Relaxed structures from a DFT study of F on O's site in amorphous In-Ga-Zn oxide (In:Ga:Zn = 2:1:3)

They can include metastable forms and reference structures, such as a clean host or a free molecule. Learned potentials proposed many of the starting structures, and made any amorphous part.

A periodic cell (FGa12In24O89Zn36, charge +1), relaxed in r2SCAN:
162
Lattice="12.759 0 0 0 12.759 0 0 0 12.759" pbc="T T T"
O 9.979 3.596 0.014
O 3.245 2.131 0.162
Zn 4.654 3.472 0.155
O 7.266 4.638 0.173
Zn 9.238 0.254 0.416
O 5.616 0.508 0.482
Zn 10.519 5.493 0.508
Ga 12.098 9.167 0.565
Zn 1.248 11.596 0.557
Zn 11.576 2.643 0.742
O 3.407 4.903 0.696
Ga 8.34 3.305 0.804
O 10.905 10.568 0.906
Zn 6.498 11.528 0.97
In 1.292 4.938 1.109
O 0.937 9.792 1.111
O 5.985 7.084 1.222
O 5.315 9.975 1.293
O 11.448 7.688 1.394
Zn 2.254 8.499 1.375
Zn 1.837 1.883 1.514
O 12.029 4.601 1.488
Zn 6.348 5.271 1.783
Zn 9.515 7.936 1.765
O 1.093 0.174 1.89
O 9.231 6.029 1.875
O 5.399 3.428 1.995
O 1.6 6.773 2.168
O 9.128 12.464 2.242
In 5.759 1.35 2.406
O 8.143 2.515 2.46
Zn 5.678 8.453 2.519
Ga 10.138 10.983 2.549
Zn 4.272 10.809 2.641
O 11.463 2.013 2.686
O 1.683 3.549 2.716
Zn 12.498 7.33 2.935
O 5.856 11.988 2.917
O 3.648 1.418 2.984
Zn 9.671 1.36 3.04
O 3.49 8.597 2.986
O 9.264 9.423 2.969
In 3.714 3.597 3.236
Zn 12.618 0.499 3.308
Ga 2.937 6.856 3.428
In 11.755 4.034 3.5
Ga 8.878 5.698 3.596
O 7.134 5.04 3.659
O 4.197 5.607 3.792
O 2.862 11.213 3.76
O 11.305 11.651 3.889
O 0.234 8.913 3.982
Ga 2.865 0.254 4.172
O 12.278 5.938 4.189
O 6.47 8.213 4.25
O 6.322 1.507 4.442
O 9.711 4.27 4.517
Zn 5.985 6.339 4.489
In 7.853 3.023 4.583
In 2.152 9.448 4.718
O 1.264 0.945 4.816
O 9.265 6.99 4.814
In 8.478 8.927 4.881
Ga 11.971 10.108 4.882
O 9.384 1.404 5.012
In 6.173 12.123 4.961
O 2.318 7.179 5.133
O 8.042 11.131 5.183
O 12.333 3.275 5.302
O 3.592 3.325 5.394
O 4.067 0.16 5.644
In 9.848 12.13 5.65
In 1.541 3.059 5.666
O 10.409 9.871 5.806
O 0.564 10.886 5.846
In 0.478 6.426 5.931
Zn 10.868 2.243 5.982
Zn 3.548 5.654 6.009
Zn 9.961 5.726 6.103
In 5.194 2.008 6.222
O 5.528 10.334 6.231
O 6.758 3.405 6.325
O 5.323 6.381 6.349
Zn 0.63 0.006 6.472
Zn 5.731 8.367 6.535
O 11.464 0.393 6.662
O 2.786 9.577 6.683
O 1.886 5.066 6.891
O 7.77 8.651 6.928
O 6.4 0.041 7.051
O 11.552 5.739 7.136
O 12.75 8.201 7.07
In 3.83 11.302 7.072
Zn 6.63 5.095 7.171
In 7.408 10.813 7.273
O 0.982 2.245 7.503
O 8.532 5.562 7.548
In 0.967 9.944 7.737
O 9.361 11.541 7.742
O 10.623 2.886 7.826
Zn 10.428 9.813 7.809
O 2.015 12.26 7.948
O 4.503 1.892 8.237
Ga 11.79 7.153 8.262
Zn 8.274 7.397 8.357
Ga 12.266 2.672 8.538
Zn 9.299 4.071 8.479
O 5.33 8.221 8.574
In 2.473 1.496 8.7
O 11.934 10.805 8.682
In 10.895 12.737 8.681
Zn 5.595 0.276 8.792
O 10.252 8.06 8.756
O 5.728 5.012 8.936
Zn 1.88 5.218 8.895
O 4.347 11.18 9.156
O 7.213 10.333 9.255
Ga 4.921 6.655 9.391
Zn 4.605 3.454 9.508
O 0.351 6.642 9.451
O 12.36 1.195 9.607
Ga 5.504 9.77 9.603
O 2.626 3.516 9.733
F 12.63 4.033 9.73
O 1.726 9.64 9.669
O 3.115 6.486 9.819
O 9.427 0.668 9.998
O 8.67 3.546 10.177
O 7.954 6.954 10.317
In 2.312 11.512 10.312
O 6.448 0.134 10.4
In 8.202 11.759 10.393
O 2.766 0.773 10.6
O 9.859 10.249 10.729
Zn 11.853 10.558 10.652
In 7.112 4.832 10.824
In 1.314 7.98 10.819
In 9.896 7.945 10.896
Zn 12.368 5.604 11.008
Ga 9.49 2.176 11.204
O 5.566 3.239 11.19
O 5.456 6.337 11.207
O 5.637 9.29 11.349
Zn 2.106 2.642 11.408
Zn 12.526 0.851 11.548
O 10.652 6.112 11.453
O 12.138 8.761 11.483
O 0.41 11.774 11.462
Zn 6.365 1.504 11.661
O 1.231 5.963 11.98
In 3.481 6.237 11.951
In 6.794 7.731 12.142
O 10.743 1.141 12.31
O 2.905 8.233 12.293
O 3.097 11.367 12.344
Zn 3.843 0.385 12.402
O 8.105 1.781 12.454
O 0.556 2.442 12.547
Zn 4.17 9.771 12.458
O 8.012 11.576 12.543
Zn 9.312 10.2 12.629
O 8.738 8.351 12.71

A periodic cell (FGa12In24O89Zn36, charge +1), relaxed in HSE06:
162
Lattice="12.759 0 0 0 12.759 0 0 0 12.759" pbc="T T T"
O 9.992 3.599 0.012
O 3.251 2.114 0.144
Zn 4.64 3.47 0.168
O 7.273 4.62 0.176
Zn 9.238 0.251 0.421
O 5.611 0.51 0.497
Zn 10.526 5.49 0.519
Zn 1.243 11.588 0.546
O 3.399 4.916 0.643
Ga 12.09 9.174 0.578
Zn 11.588 2.648 0.734
Ga 8.365 3.307 0.808
O 10.888 10.56 0.918
Zn 6.49 11.532 0.984
In 1.305 4.963 1.106
O 0.935 9.786 1.106
O 6.019 7.084 1.216
O 5.303 9.981 1.295
O 11.447 7.707 1.419
Zn 2.25 8.491 1.364
Zn 1.836 1.884 1.491
O 12.052 4.608 1.493
Zn 6.37 5.264 1.781
Zn 9.51 7.938 1.762
O 1.084 0.177 1.868
O 9.238 6.03 1.888
O 5.374 3.417 2.016
O 1.609 6.777 2.174
O 9.142 12.473 2.248
In 5.69 1.332 2.419
O 8.193 2.558 2.473
Zn 5.7 8.453 2.502
Ga 10.125 10.982 2.559
O 11.475 2.026 2.684
O 1.71 3.559 2.669
Zn 4.264 10.791 2.666
Zn 12.504 7.334 2.948
O 5.833 11.982 2.939
O 3.623 1.411 3.001
Zn 9.685 1.369 3.048
O 3.485 8.606 2.984
O 9.244 9.428 2.971
Zn 12.633 0.51 3.3
In 3.703 3.593 3.26
Ga 2.932 6.876 3.438
In 11.76 4.039 3.497
Ga 8.877 5.695 3.601
O 7.133 5.048 3.659
O 4.162 5.606 3.829
O 2.85 11.213 3.78
O 11.291 11.647 3.898
O 0.229 8.928 3.991
Ga 2.865 0.249 4.2
O 12.305 5.928 4.192
O 6.476 8.213 4.245
O 6.32 1.501 4.425
O 9.714 4.274 4.52
Zn 5.98 6.342 4.494
In 7.85 3.018 4.566
In 2.132 9.463 4.722
O 1.265 0.936 4.832
O 9.256 6.99 4.814
In 8.477 8.924 4.881
Ga 11.959 10.114 4.887
O 9.382 1.404 5.016
In 6.185 12.126 4.968
O 2.302 7.209 5.134
O 8.045 11.134 5.183
O 12.35 3.258 5.278
O 3.572 3.266 5.388
In 9.843 12.136 5.648
O 4.08 0.145 5.655
In 1.537 3.052 5.692
O 10.401 9.863 5.801
In 0.475 6.433 5.933
O 0.543 10.88 5.864
Zn 10.869 2.249 5.983
Zn 3.538 5.722 6.007
Zn 9.957 5.72 6.103
In 5.198 1.996 6.21
O 5.537 10.343 6.243
O 6.745 3.398 6.292
O 5.334 6.383 6.356
Zn 5.757 8.371 6.546
Zn 0.616 12.756 6.48
O 11.45 0.395 6.67
O 2.77 9.597 6.675
O 1.892 5.08 6.873
O 7.786 8.661 6.93
O 6.42 0.047 7.039
O 11.557 5.764 7.125
O 0.002 8.2 7.078
In 3.833 11.293 7.074
Zn 6.629 5.071 7.174
In 7.415 10.819 7.265
O 0.991 2.257 7.528
O 8.532 5.549 7.551
In 0.963 9.939 7.739
O 9.363 11.541 7.718
O 10.636 2.915 7.816
Zn 10.427 9.81 7.801
O 2.025 12.269 7.943
O 4.516 1.89 8.224
Ga 11.801 7.158 8.266
Zn 8.295 7.383 8.353
Ga 12.261 2.661 8.544
Zn 9.295 4.06 8.496
O 5.346 8.216 8.583
In 2.5 1.492 8.681
O 11.925 10.806 8.68
In 10.872 12.725 8.674
Zn 5.619 0.275 8.784
O 10.262 8.053 8.767
O 5.75 5.005 8.948
Zn 1.903 5.216 8.883
O 4.348 11.173 9.143
O 7.202 10.37 9.243
Ga 4.948 6.649 9.394
Zn 4.618 3.444 9.514
O 0.36 6.654 9.456
O 12.311 1.185 9.599
Ga 5.51 9.772 9.595
O 2.639 3.506 9.72
F 12.62 4.026 9.731
O 1.708 9.647 9.67
O 3.143 6.471 9.799
O 9.412 0.647 10
O 8.665 3.538 10.192
O 7.956 6.943 10.325
In 2.294 11.514 10.304
O 6.444 0.143 10.408
In 8.184 11.759 10.413
O 2.753 0.764 10.572
Zn 11.845 10.547 10.647
O 9.844 10.233 10.729
In 7.107 4.819 10.84
In 1.292 7.998 10.833
In 9.881 7.937 10.9
Zn 12.372 5.606 10.997
Ga 9.484 2.159 11.205
O 5.57 3.238 11.2
O 5.46 6.334 11.209
O 5.647 9.281 11.337
Zn 2.109 2.624 11.394
Zn 12.51 0.847 11.536
O 10.669 6.136 11.47
O 12.141 8.769 11.5
O 0.404 11.772 11.453
Zn 6.378 1.507 11.676
In 3.47 6.247 11.914
O 1.226 5.99 11.981
In 6.795 7.726 12.132
O 10.732 1.144 12.302
O 2.902 8.234 12.278
O 3.096 11.361 12.314
Zn 3.85 0.372 12.381
Zn 4.18 9.77 12.444
O 8.113 1.784 12.468
O 0.553 2.429 12.523
Zn 9.306 10.192 12.624
O 8.01 11.573 12.552
O 8.729 8.346 12.703

A periodic cell (FGa12In24O89Zn36, charge -1), relaxed in r2SCAN:
162
Lattice="12.759 0 0 0 12.759 0 0 0 12.759" pbc="T T T"
O 0.739 3.04 0.094
Zn 4.634 3.413 0.129
O 3.263 2.052 0.198
O 7.174 4.682 0.2
Zn 9.282 0.365 0.311
O 9.981 3.772 0.25
O 5.727 0.537 0.367
Zn 1.222 11.59 0.46
Ga 12.083 9.154 0.556
O 3.41 4.852 0.706
Zn 10.605 5.665 0.668
Zn 11.708 2.723 0.868
Ga 8.277 3.389 0.868
O 10.873 10.551 0.863
Zn 6.577 11.549 0.89
In 1.275 4.852 1.135
O 0.912 9.807 1.119
O 5.909 7.123 1.211
O 5.364 10.014 1.264
O 11.399 7.708 1.44
Zn 2.201 8.48 1.382
Zn 1.922 1.921 1.622
O 0.999 0.255 1.669
O 12.011 4.737 1.699
Zn 6.212 5.311 1.817
Zn 9.446 7.983 1.808
O 5.429 3.402 1.947
O 9.149 6.089 1.927
O 1.577 6.742 2.173
O 9.118 12.529 2.173
In 5.867 1.37 2.36
O 8.063 2.489 2.475
Zn 5.611 8.471 2.523
Ga 10.103 11.032 2.484
Zn 4.323 10.896 2.557
O 11.44 2.083 2.781
O 3.713 1.412 2.943
O 9.184 9.504 2.945
O 5.92 12.036 2.876
Zn 9.659 1.392 3.047
O 1.763 3.576 2.95
Zn 12.5 7.303 2.958
O 3.462 8.575 2.991
Zn 12.579 0.491 3.153
In 3.827 3.616 3.255
Ga 2.944 6.798 3.402
O 4.347 5.668 3.508
In 11.641 4.088 3.635
Ga 8.791 5.728 3.635
O 2.883 11.218 3.643
O 7.077 5.021 3.705
O 11.303 11.657 3.811
O 0.268 8.937 3.95
Ga 2.896 0.244 4.101
O 12.13 6.027 4.289
O 6.422 8.255 4.253
O 1.24 0.917 4.515
O 6.264 1.554 4.469
Zn 5.948 6.374 4.496
O 9.63 4.317 4.567
In 2.191 9.45 4.649
In 7.841 3.009 4.669
O 9.178 7.044 4.828
Ga 12.007 10.156 4.835
In 8.429 8.987 4.862
O 9.417 1.466 5.045
In 6.131 12.171 4.952
O 2.336 7.007 5.118
O 8.014 11.18 5.162
O 3.673 3.449 5.396
O 12.341 3.367 5.402
In 1.578 3 5.465
O 4.02 0.143 5.621
In 9.827 12.169 5.593
O 10.424 9.904 5.738
O 0.624 10.909 5.803
In 0.467 6.318 5.98
Zn 3.5 5.595 6.123
Zn 9.905 5.819 6.13
Zn 10.99 2.267 6.186
O 5.52 10.372 6.229
Zn 0.737 0.054 6.292
In 5.141 2.006 6.305
O 5.253 6.402 6.334
O 6.76 3.368 6.44
O 11.512 0.339 6.51
Zn 5.685 8.405 6.525
O 2.858 9.544 6.594
O 7.734 8.704 6.908
O 6.354 0.066 7.033
O 1.309 1.756 7.042
O 1.851 5.004 6.972
O 0.044 8.152 7.056
In 3.827 11.316 7.113
Zn 6.52 5.103 7.182
O 11.476 5.74 7.16
In 7.394 10.879 7.263
O 8.412 5.609 7.507
Zn 10.387 9.761 7.727
In 1.052 9.898 7.705
O 9.385 11.557 7.712
O 10.428 2.757 7.978
O 2.012 12.008 8.11
O 4.385 1.805 8.287
Ga 11.776 7.161 8.254
Zn 8.212 7.431 8.343
Zn 9.073 4.029 8.387
In 11.196 12.62 8.492
O 5.289 8.227 8.58
O 11.97 10.627 8.602
O 10.204 8.027 8.7
In 2.166 1.507 8.795
Zn 5.569 0.288 8.851
O 5.542 5.01 8.91
Zn 1.757 5.133 8.952
O 7.268 10.316 9.233
O 4.479 11.235 9.181
Ga 4.796 6.667 9.378
O 12.589 1.231 9.529
Zn 4.497 3.368 9.508
O 0.288 6.645 9.475
Ga 11.386 2.673 9.584
O 1.85 9.548 9.642
Ga 5.565 9.768 9.605
F 12.665 4.079 9.683
O 2.537 3.469 9.801
O 3.017 6.47 9.852
O 6.92 0.362 10.116
O 8.498 3.754 10.174
O 7.876 7.004 10.307
In 2.296 11.479 10.272
In 8.437 11.7 10.267
O 10.224 12.739 10.286
O 2.719 0.758 10.638
Zn 11.776 10.388 10.566
O 9.829 9.978 10.724
In 6.929 4.867 10.835
In 1.329 7.952 10.817
In 9.823 7.834 10.887
Zn 12.372 5.588 11.043
O 5.522 3.178 11.167
O 5.38 6.376 11.194
Zn 11.974 0.4 11.339
Ga 9.755 2.819 11.357
O 5.665 9.336 11.359
O 0.36 11.618 11.369
Zn 2.034 2.58 11.507
O 10.646 6.074 11.529
O 12.175 8.69 11.508
Zn 6.574 1.521 11.551
O 1.205 6.044 12.036
In 3.424 6.216 11.995
In 6.758 7.738 12.153
O 2.93 8.232 12.337
O 3.104 11.355 12.318
Zn 3.889 0.361 12.374
O 8.284 1.961 12.353
Zn 4.168 9.755 12.457
O 8.092 11.643 12.451
O 10.921 1.257 12.618
Zn 9.267 10.16 12.601
O 8.686 8.322 12.752

A periodic cell (FGa12In24O89Zn36, charge -1), relaxed in HSE06:
162
Lattice="12.759 0 0 0 12.759 0 0 0 12.759" pbc="T T T"
O 0.727 3.071 0.042
Zn 4.618 3.425 0.149
O 3.253 2.061 0.174
O 9.986 3.769 0.243
O 7.182 4.646 0.201
Zn 9.291 0.354 0.312
O 5.718 0.553 0.389
Zn 1.206 11.589 0.47
Ga 12.085 9.155 0.559
O 3.416 4.89 0.678
Zn 10.607 5.661 0.674
Zn 11.716 2.723 0.855
Ga 8.297 3.368 0.867
O 10.865 10.537 0.875
Zn 6.57 11.564 0.909
In 1.283 4.856 1.108
O 0.91 9.803 1.127
O 5.921 7.107 1.215
O 5.344 10.029 1.265
O 11.397 7.719 1.448
Zn 2.201 8.472 1.361
Zn 1.917 1.931 1.595
O 1 0.265 1.674
O 12.024 4.739 1.696
Zn 6.269 5.296 1.807
Zn 9.447 7.984 1.806
O 9.149 6.089 1.932
O 5.396 3.414 1.983
O 1.575 6.743 2.16
O 9.132 12.527 2.175
In 5.835 1.377 2.376
O 8.065 2.498 2.48
Zn 5.606 8.475 2.505
Ga 10.105 11.031 2.495
Zn 4.318 10.91 2.574
O 11.442 2.093 2.775
O 1.772 3.578 2.856
O 9.181 9.506 2.949
O 5.912 12.043 2.893
O 3.712 1.395 2.953
Zn 12.504 7.312 2.96
O 3.461 8.572 2.977
Zn 9.664 1.392 3.05
Zn 12.604 0.525 3.172
In 3.791 3.592 3.283
Ga 2.908 6.822 3.408
In 11.667 4.087 3.626
Ga 8.796 5.725 3.635
O 7.075 5.039 3.696
O 4.23 5.634 3.713
O 2.881 11.221 3.671
O 11.293 11.661 3.822
O 0.26 8.955 3.956
Ga 2.902 0.248 4.131
O 6.435 8.256 4.231
O 12.165 6.012 4.281
O 6.275 1.543 4.465
Zn 5.946 6.387 4.49
O 1.257 0.929 4.553
O 9.634 4.312 4.554
In 2.178 9.459 4.65
In 7.844 3 4.658
O 9.178 7.041 4.824
Ga 12.001 10.169 4.84
In 8.433 8.981 4.856
O 9.408 1.459 5.041
In 6.148 12.167 4.958
O 2.291 7.106 5.113
O 8.02 11.175 5.159
O 12.349 3.333 5.377
O 3.645 3.352 5.401
O 4.04 0.126 5.639
In 1.571 3.022 5.587
In 9.822 12.167 5.592
O 10.421 9.893 5.729
O 0.604 10.914 5.824
Zn 3.506 5.654 6.021
In 0.463 6.369 5.973
Zn 9.903 5.806 6.126
Zn 10.977 2.265 6.186
O 5.536 10.376 6.239
Zn 0.707 0.063 6.301
In 5.158 1.985 6.295
O 5.272 6.413 6.341
O 6.746 3.37 6.403
O 11.485 0.337 6.524
Zn 5.713 8.406 6.538
O 2.842 9.568 6.587
O 1.866 5.022 6.906
O 7.752 8.708 6.904
O 6.393 0.069 7.019
O 1.259 1.754 7.11
O 11.492 5.769 7.137
O 0.044 8.169 7.077
In 3.836 11.298 7.116
Zn 6.52 5.093 7.179
In 7.411 10.876 7.256
O 8.416 5.6 7.506
Zn 10.4 9.752 7.713
In 1.053 9.911 7.708
O 9.391 11.546 7.684
O 10.424 2.786 7.969
O 2.038 12.006 8.124
O 4.417 1.796 8.279
Ga 11.784 7.162 8.261
Zn 8.233 7.421 8.339
Zn 9.06 4.028 8.414
In 11.172 12.601 8.496
O 5.304 8.224 8.589
O 11.969 10.627 8.606
O 10.214 8.017 8.711
Zn 5.605 0.263 8.835
In 2.246 1.478 8.775
O 5.566 5.008 8.919
Zn 1.781 5.131 8.915
O 7.276 10.331 9.224
O 4.506 11.23 9.158
Ga 4.817 6.662 9.376
O 12.538 1.203 9.527
Zn 4.517 3.366 9.508
O 0.306 6.642 9.464
Ga 11.38 2.663 9.567
O 1.838 9.556 9.642
Ga 5.58 9.768 9.598
F 12.659 4.069 9.679
O 2.552 3.457 9.758
O 3.039 6.459 9.831
O 6.912 0.348 10.143
O 8.482 3.761 10.193
O 7.871 7 10.315
In 2.249 11.484 10.284
In 8.414 11.685 10.301
O 10.199 12.688 10.283
O 2.701 0.751 10.629
Zn 11.758 10.377 10.566
O 9.816 9.945 10.741
In 1.323 7.96 10.809
In 6.918 4.86 10.852
In 9.796 7.819 10.895
Zn 12.382 5.586 11.027
O 5.518 3.182 11.181
O 5.383 6.374 11.195
Zn 11.952 0.4 11.32
O 5.671 9.33 11.35
Ga 9.755 2.814 11.356
O 0.343 11.616 11.379
Zn 2.025 2.581 11.475
O 10.669 6.099 11.538
O 12.2 8.699 11.517
Zn 6.578 1.529 11.563
O 1.214 6.064 12.021
In 3.417 6.232 11.965
In 6.746 7.738 12.153
O 2.933 8.24 12.315
O 3.096 11.363 12.3
Zn 3.883 0.367 12.371
O 8.294 1.951 12.355
Zn 4.17 9.77 12.438
O 8.089 11.626 12.468
O 10.922 1.251 12.618
Zn 9.265 10.142 12.612
O 8.662 8.31 12.756
